Relaxed structures from a DFT study of the reaction O-AlEt2* + H2O → O-AlEt(OH)* + C2H6 (co-reactant's ligand exchange; following O-H* + AlEt3 → O-AlEt2* + C2H6; the grafted Al is bonded to one O and one OH of the surface) on α-cristobalite SiO2(101) with 4.9 single silanols per nm²

They can include metastable forms and reference structures, such as a clean host or a free molecule. Learned potentials proposed many of the starting structures, and made any amorphous part.

A slab (AlC2H21O65Si32), relaxed in r2SCAN+rVV10 with the first 40 atoms held:
121
Lattice="12.8567 0 0 -2.0524 12.6918 0 0 0 25" pbc="T T F"
H 7.08 2.814 6
H 3.353 5.987 6
H -0.375 9.16 6
H 8.755 12.333 6
H 1.73 0.184 6.474
H 10.859 3.357 6.474
H 7.132 6.53 6.474
H 3.405 9.703 6.474
O 5.86 1.102 7.332
O 2.133 4.275 7.332
O 11.262 7.448 7.332
O 7.535 10.621 7.332
Si 6.589 2.542 7.355
Si 2.862 5.715 7.355
Si -0.866 8.888 7.355
Si 8.264 12.061 7.355
Si 2.254 0.295 7.843
O 9.267 0.518 7.774
Si 11.383 3.467 7.843
O 5.539 3.691 7.774
Si 7.656 6.64 7.843
O 1.812 6.864 7.774
Si 3.929 9.813 7.843
O 10.941 10.037 7.774
O 0 2.816 7.898
O 9.129 5.989 7.898
O 5.402 9.162 7.898
O 1.675 12.335 7.898
Si 5.232 0.017 8.345
O 2.383 1.84 8.29
Si 1.505 3.19 8.345
O 11.512 5.013 8.29
Si 10.634 6.363 8.345
O 7.785 8.186 8.29
Si 6.907 9.536 8.345
O 4.058 11.358 8.29
O 7.806 2.577 8.414
O 4.078 5.75 8.414
O 0.351 8.923 8.414
O 9.481 12.096 8.414
Si 9.107 1.72 8.854
O 10.406 2.677 8.864
Si 5.378 4.893 8.855
O 6.68 5.849 8.862
Si 1.65 8.063 8.85
O 2.952 9.021 8.862
Si 10.783 11.236 8.855
O -0.777 12.197 8.862
O 5.216 0.675 9.818
O 1.516 3.84 9.818
O 10.645 7.008 9.823
O 6.929 10.187 9.821
O 1.462 7.456 10.334
O 8.933 1.146 10.361
O 5.198 4.335 10.36
O 10.61 10.652 10.352
O 5.437 8.55 11.229
Si 4.513 0.477 11.256
O 0.035 2.217 11.255
Si 0.833 3.629 11.259
O 9.164 5.381 11.254
Si 9.963 6.791 11.263
Si 6.247 9.948 11.254
O 1.674 11.76 11.263
O 3.548 1.714 11.607
O -0.181 4.851 11.566
O 8.955 8.013 11.583
O 5.23 11.169 11.579
Si 9.399 1.385 11.896
Si 5.646 4.568 11.901
Si 1.918 7.723 11.865
Si 11.074 10.889 11.891
O 10.86 0.789 12.2
O 7.113 3.957 12.179
O 3.387 7.114 12.151
O 2.046 9.297 12.157
O -0.324 10.281 12.189
O -1.68 12.465 12.217
O 5.723 0.494 12.349
O 9.482 2.951 12.255
O 5.775 6.141 12.258
Si 12.423 1.156 12.395
O 1.981 3.67 12.392
Si 8.662 4.336 12.393
O 11.116 6.813 12.398
Si 4.929 7.508 12.374
O 7.39 9.98 12.397
Si 1.234 10.677 12.409
Si -0.406 5.957 12.73
Si 8.728 9.127 12.739
Si 4.987 12.336 12.654
O 8.326 0.587 12.835
Si 3.303 2.816 12.787
O 4.581 3.814 12.85
O 0.856 6.963 12.824
O 9.989 10.131 12.83
O 5.166 8.22 13.826
O 1.608 11.265 13.835
O -0.154 1.805 13.86
O 8.919 5.002 13.858
O -0.751 5.222 14.143
O 4.569 11.567 14.096
H 0.768 1.781 14.162
O 2.941 2.136 14.196
H 9.835 4.97 14.171
H 6.064 8.141 14.178
O 8.374 8.402 14.155
H -0.303 4.393 14.34
H 8.79 7.554 14.342
H 5.031 10.736 14.292
H 3.606 1.561 14.67
Al 2.821 11.604 15.016
O 4.7 0.604 15.39
H 2.921 9.286 16.032
H 5.168 1.027 16.109
H 5.337 9.925 16.227
C 3.178 10.283 16.41
C 4.607 10.257 16.974
H 2.473 10.458 17.233
H 4.937 11.242 17.319
H 4.712 9.571 17.818

A slab (AlC2H21O65Si32), relaxed in r2SCAN+rVV10 with the first 40 atoms held:
121
Lattice="12.8567 0 0 -2.0524 12.6918 0 0 0 25" pbc="T T F"
H 7.08 2.814 6
H 3.353 5.987 6
H -0.375 9.16 6
H 8.755 12.333 6
H 1.73 0.184 6.474
H 10.859 3.357 6.474
H 7.132 6.53 6.474
H 3.405 9.703 6.474
O 5.86 1.102 7.332
O 2.133 4.275 7.332
O 11.262 7.448 7.332
O 7.535 10.621 7.332
Si 6.589 2.542 7.355
Si 2.862 5.715 7.355
Si -0.866 8.888 7.355
Si 8.264 12.061 7.355
Si 2.254 0.294 7.843
O 9.266 0.518 7.774
Si 11.383 3.467 7.843
O 5.539 3.691 7.774
Si 7.656 6.64 7.843
O 1.812 6.864 7.774
Si 3.929 9.813 7.843
O 10.942 10.037 7.774
O 0 2.816 7.898
O 9.129 5.989 7.898
O 5.402 9.162 7.898
O 1.675 12.335 7.898
Si 5.232 0.017 8.345
O 2.383 1.84 8.29
Si 1.505 3.19 8.345
O 11.512 5.013 8.29
Si 10.634 6.363 8.345
O 7.785 8.186 8.29
Si 6.907 9.536 8.345
O 4.058 11.358 8.29
O 7.806 2.577 8.414
O 4.078 5.75 8.414
O 0.351 8.923 8.414
O 9.48 12.096 8.414
Si 9.106 1.718 8.855
O 10.406 2.676 8.866
Si 5.378 4.893 8.856
O 6.68 5.849 8.862
Si 1.65 8.063 8.851
O 2.952 9.021 8.862
Si 10.782 11.236 8.854
O -0.778 12.197 8.862
O 5.221 0.681 9.816
O 1.511 3.832 9.823
O 10.642 7.001 9.827
O 6.939 10.194 9.816
O 1.468 7.463 10.337
O 10.604 10.645 10.346
O 8.926 1.139 10.36
O 5.196 4.342 10.363
O 5.461 8.531 11.204
Si 6.255 9.938 11.244
O 1.672 11.759 11.235
Si 4.517 0.472 11.252
O 0.024 2.222 11.271
Si 0.833 3.627 11.269
O 9.182 5.365 11.271
Si 9.97 6.781 11.272
O 3.555 1.709 11.614
O -0.169 4.858 11.581
O 8.957 8 11.595
O 5.222 11.143 11.573
Si 9.392 1.361 11.898
Si 5.65 4.566 11.904
Si 1.93 7.734 11.867
Si 11.078 10.884 11.88
O 10.856 0.765 12.19
O 7.116 3.951 12.171
O 3.4 7.126 12.154
O 2.061 9.309 12.157
O -0.319 10.273 12.17
O -1.673 12.461 12.201
O 5.723 0.473 12.348
O 9.476 2.926 12.265
O 5.782 6.137 12.273
Si 12.416 1.142 12.396
O 1.984 3.659 12.4
Si 8.666 4.316 12.402
O 11.125 6.817 12.404
Si 4.945 7.511 12.364
O 7.397 9.976 12.388
Si 1.234 10.685 12.39
Si -0.392 5.971 12.74
Si 8.733 9.127 12.739
Si 4.98 12.305 12.655
O 8.323 0.554 12.835
Si 3.311 2.811 12.792
O 0.871 6.977 12.828
O 9.999 10.126 12.826
O 4.586 3.813 12.852
O 5.193 8.259 13.8
O 1.596 11.297 13.808
O -0.173 1.763 13.873
O 8.913 4.968 13.874
O 4.556 11.506 14.084
H 0.748 1.743 14.178
O 2.961 2.134 14.206
H 9.824 4.931 14.196
O -0.733 5.256 14.163
H 6.088 8.168 14.159
O 8.369 8.425 14.164
H 4.945 10.621 14.195
H -0.217 4.485 14.418
H 8.84 7.622 14.406
H 3.633 1.565 14.674
Al 2.803 11.598 15.008
H 2.867 8.448 15.104
O 4.748 0.603 15.379
H 1.322 8.98 15.748
C 2.383 8.874 15.986
H 5.182 0.995 16.135
C 3.009 10.224 16.379
H 4.065 10.075 16.642
H 2.465 8.131 16.785
H 2.545 10.581 17.307

A slab (AlC2H21O65Si32), relaxed in r2SCAN+rVV10 with the first 40 atoms held:
121
Lattice="12.8567 0 0 -2.0524 12.6918 0 0 0 25" pbc="T T F"
H 7.08 2.814 6
H 3.353 5.987 6
H -0.375 9.16 6
H 8.755 12.333 6
H 1.73 0.184 6.474
H 10.859 3.357 6.474
H 7.132 6.53 6.474
H 3.405 9.703 6.474
O 5.86 1.102 7.332
O 2.133 4.275 7.332
O 11.262 7.448 7.332
O 7.535 10.621 7.332
Si 6.589 2.542 7.355
Si 2.862 5.715 7.355
Si -0.866 8.888 7.355
Si 8.264 12.061 7.355
Si 2.254 0.294 7.843
O 9.266 0.518 7.774
Si 11.383 3.467 7.843
O 5.539 3.691 7.774
Si 7.656 6.64 7.843
O 1.812 6.864 7.774
Si 3.929 9.813 7.843
O 10.942 10.037 7.774
O 0 2.816 7.898
O 9.129 5.989 7.898
O 5.402 9.162 7.898
O 1.675 12.335 7.898
Si 5.232 0.017 8.345
O 2.383 1.84 8.29
Si 1.505 3.19 8.345
O 11.512 5.013 8.29
Si 10.634 6.363 8.345
O 7.785 8.186 8.29
Si 6.907 9.536 8.345
O 4.058 11.358 8.29
O 7.806 2.577 8.414
O 4.078 5.75 8.414
O 0.351 8.923 8.414
O 9.48 12.096 8.414
Si 9.109 1.721 8.849
Si 5.379 4.891 8.848
Si 10.774 11.238 8.85
O 10.408 2.679 8.861
O 6.678 5.85 8.863
Si 1.651 8.065 8.851
O 2.952 9.021 8.867
O -0.773 12.186 8.866
O 5.25 0.614 9.847
O 1.547 3.837 9.82
O 10.682 7.019 9.815
O 6.89 10.174 9.831
O 8.945 1.153 10.347
O 5.2 4.292 10.337
O 1.469 7.474 10.348
O 10.515 10.675 10.34
O 0.16 2.118 11.225
O 9.203 5.365 11.198
Si 4.635 0.405 11.324
Si 0.894 3.559 11.261
Si 10.007 6.767 11.252
O 5.456 8.573 11.332
Si 6.266 9.981 11.307
O 1.772 11.694 11.367
O 3.624 1.632 11.638
O -0.16 4.736 11.598
O 8.999 7.974 11.593
O 5.287 11.2 11.689
Si 9.45 1.397 11.867
Si 5.707 4.524 11.857
Si 1.939 7.653 11.883
O -0.33 10.184 11.946
Si 11.06 10.839 11.854
O 10.915 0.762 12.105
O 7.177 3.91 12.104
O 3.419 7.062 12.142
O 9.599 2.971 12.209
O 5.83 6.102 12.177
Si 8.719 4.314 12.339
O 2.018 9.208 12.316
O -1.639 12.391 12.277
O 5.791 0.444 12.447
Si 12.465 1.096 12.366
O 2.053 3.612 12.388
O 11.167 6.749 12.382
Si 4.966 7.446 12.382
O 7.469 9.969 12.386
Si 1.167 10.599 12.391
Si -0.385 5.863 12.739
O 8.391 0.687 12.836
Si 3.389 2.778 12.757
O 4.657 3.779 12.835
O 0.901 6.846 12.833
Si 8.763 9.083 12.752
O 10.052 10.058 12.852
Si 5.103 12.336 12.85
O -0.166 1.8 13.821
O 8.929 5.009 13.801
O 5.167 7.98 13.915
O 1.252 11.079 13.922
H 0.728 1.733 14.182
O 3.042 2.116 14.205
H 9.824 4.944 14.163
O -0.733 5.143 14.159
H 6.083 8.13 14.196
O 8.4 8.337 14.154
H -0.399 4.247 14.289
H 8.742 7.445 14.28
O 5.042 11.757 14.335
H 3.644 1.445 14.537
H 4.439 11.031 14.618
H 4.022 9.032 14.887
H -1.189 9.3 14.954
Al 1.798 9.978 15.131
H -0.459 7.712 15.167
O 3.482 9.78 15.186
C -0.733 8.631 15.687
H 11.349 8.37 16.413
C 0.493 9.264 16.37
H 0.163 10.102 16.999
H 0.961 8.552 17.056
